Relaxed structures: Pt(111) on BeAl2O4(100) (olivine structure)

The metal film is strained to fit the substrate, and the learned potential PET-MAD placed it. DFT then relaxed the substrate's upper half and the film's two nearest planes, with the rest of the film rigid.

The strained film alone (44 Pt atoms), relaxed in r2SCAN+rVV10:
44
Lattice="-5.464 4.4155 0 -5.464 -8.831 0 0 0 28.2201" pbc="T T F"
Pt -6.006 -7.887 15.791
Pt -4.023 -5.879 15.787
Pt -6.504 -5.078 15.774
Pt -8.985 -4.277 15.79
Pt -4.521 -3.072 15.793
Pt -7.001 -2.265 15.774
Pt -2.532 -1.064 15.792
Pt -5.015 -0.259 15.785
Pt -7.496 0.547 15.786
Pt -3.02 1.749 15.787
Pt -5.508 2.547 15.786
Pt -6.949 -6.559 18.068
Pt -4.965 -4.566 18.073
Pt -7.449 -3.757 18.066
Pt -9.935 -2.965 18.065
Pt -2.976 -2.556 18.074
Pt -5.463 -1.759 18.061
Pt -7.946 -0.955 18.064
Pt -0.995 -0.551 18.073
Pt -3.476 0.255 18.068
Pt -5.959 1.051 18.067
Pt -3.975 3.061 18.071
Pt -5.429 -6.086 20.316
Pt -7.912 -5.284 20.316
Pt -10.396 -4.481 20.316
Pt -3.442 -4.079 20.316
Pt -5.925 -3.277 20.316
Pt -8.409 -2.474 20.316
Pt -1.455 -2.072 20.316
Pt -3.939 -1.269 20.316
Pt -6.422 -0.467 20.316
Pt -1.952 0.738 20.316
Pt -4.435 1.54 20.316
Pt -5.925 -7.692 22.583
Pt -3.939 -5.685 22.583
Pt -6.422 -4.882 22.583
Pt -8.906 -4.079 22.583
Pt -4.435 -2.875 22.583
Pt -6.919 -2.072 22.583
Pt -2.448 -0.868 22.583
Pt -4.932 -0.065 22.583
Pt -7.416 0.738 22.583
Pt -2.945 1.942 22.583
Pt -5.429 2.745 22.583

The substrate's slab alone (24 Al, 12 Be and 48 O atoms), relaxed in r2SCAN+rVV10:
84
Lattice="-5.464 4.4155 0 -5.464 -8.831 0 0 0 28.2201" pbc="T T F"
O -8.115 -5.5 5.5
O -5.548 -5.501 5.5
Al -9.563 -4.686 5.519
Al -4.099 -4.686 5.519
O -8.115 -1.085 5.5
O -5.548 -1.085 5.5
O -2.651 -1.085 5.5
Al -4.099 -0.271 5.519
O -5.548 3.33 5.5
Be -6.831 -4.747 6.069
Be -6.831 -0.331 6.069
Be -1.367 -0.331 6.069
O -6.831 -7.661 6.333
O -6.831 -3.246 6.333
O -6.831 1.17 6.333
O -9.563 -3.266 6.449
O -4.099 -3.266 6.449
O -4.099 1.15 6.449
Al -8.128 -6.652 7.04
Al -5.534 -6.652 7.04
Al -8.128 -2.237 7.04
Al -5.534 -2.237 7.04
Al -2.664 -2.237 7.04
Al -5.534 2.179 7.04
O -6.831 -5.509 7.7
O -6.831 -1.093 7.7
O -1.367 -1.093 7.7
O -4.099 -5.653 7.851
O -4.099 -1.238 7.851
O -4.099 3.178 7.851
Be -9.563 -4.114 8.078
Be -4.099 -4.114 8.078
Be -4.099 0.302 8.078
O -5.369 -7.742 8.639
O -8.293 -3.327 8.64
O -5.369 -3.327 8.639
O -2.829 -3.327 8.64
O -5.369 1.089 8.639
O -2.829 1.089 8.64
Al -6.83 -4.392 9.202
Al -6.83 0.024 9.202
Al -1.366 0.024 9.202
Al -4.099 -6.605 9.655
Al -4.099 -2.189 9.655
Al -4.099 2.226 9.655
O -8.101 -5.536 10.2
O -5.561 -5.537 10.2
O -8.101 -1.121 10.2
O -5.561 -1.121 10.2
O -2.637 -1.121 10.2
O -5.561 3.295 10.2
Be -6.831 -6.324 10.757
Be -6.831 -1.909 10.757
Be -1.367 -1.909 10.757
O -6.831 -3.447 10.988
O -6.831 0.968 10.988
O -1.367 0.968 10.988
O -9.563 -3.306 11.142
O -4.099 -3.306 11.142
O -4.099 1.109 11.142
Al -10.861 -4.448 11.8
Al -8.264 -4.448 11.8
Al -5.397 -4.448 11.8
Al -2.8 -4.448 11.8
Al -5.397 -0.033 11.8
Al -2.8 -0.033 11.8
O -6.831 -5.476 12.392
O -6.831 -1.06 12.392
O -1.367 -1.06 12.392
O -9.563 -5.458 12.506
O -4.099 -5.458 12.506
O -4.099 -1.042 12.506
Be -9.563 -2.543 12.776
Be -4.099 -2.543 12.776
Be -4.099 1.873 12.776
O -5.383 -7.712 13.341
Al -6.831 -6.898 13.319
O -8.279 -3.296 13.341
O -5.383 -3.296 13.341
O -2.815 -3.296 13.341
Al -6.831 -2.482 13.319
O -5.383 1.119 13.341
O -2.815 1.119 13.341
Al -6.831 1.933 13.319

The strained film alone (44 Pt atoms), relaxed in r2SCAN+rVV10:
44
Lattice="-5.464 4.4155 0 -5.464 -8.831 0 0 0 28.2201" pbc="T T F"
Pt -4.157 -6.349 15.602
Pt -6.641 -5.546 15.602
Pt -9.124 -4.743 15.602
Pt -4.654 -3.539 15.602
Pt -7.137 -2.736 15.602
Pt -2.667 -1.532 15.602
Pt -5.15 -0.729 15.602
Pt -7.634 0.074 15.602
Pt -0.68 0.475 15.602
Pt -3.163 1.278 15.602
Pt -5.647 2.081 15.602
Pt -7.106 -7.09 17.877
Pt -5.119 -5.083 17.877
Pt -7.603 -4.28 17.877
Pt -10.087 -3.477 17.877
Pt -3.132 -3.076 17.877
Pt -5.616 -2.273 17.877
Pt -8.1 -1.47 17.877
Pt -1.145 -1.069 17.877
Pt -3.629 -0.266 17.877
Pt -6.113 0.537 17.877
Pt -4.126 2.544 17.877
Pt -5.596 -6.66 20.128
Pt -8.08 -5.857 20.128
Pt -3.609 -4.653 20.128
Pt -6.093 -3.85 20.128
Pt -8.576 -3.047 20.128
Pt -4.106 -1.843 20.128
Pt -6.589 -1.04 20.128
Pt -2.119 0.164 20.128
Pt -4.603 0.967 20.128
Pt -7.086 1.77 20.128
Pt -5.099 3.777 20.128
Pt -6.093 -8.266 22.394
Pt -4.106 -6.259 22.394
Pt -6.589 -5.456 22.394
Pt -9.073 -4.653 22.394
Pt -4.602 -3.449 22.394
Pt -7.086 -2.646 22.394
Pt -2.616 -1.442 22.394
Pt -5.099 -0.639 22.394
Pt -7.583 0.164 22.394
Pt -3.112 1.368 22.394
Pt -5.596 2.171 22.394
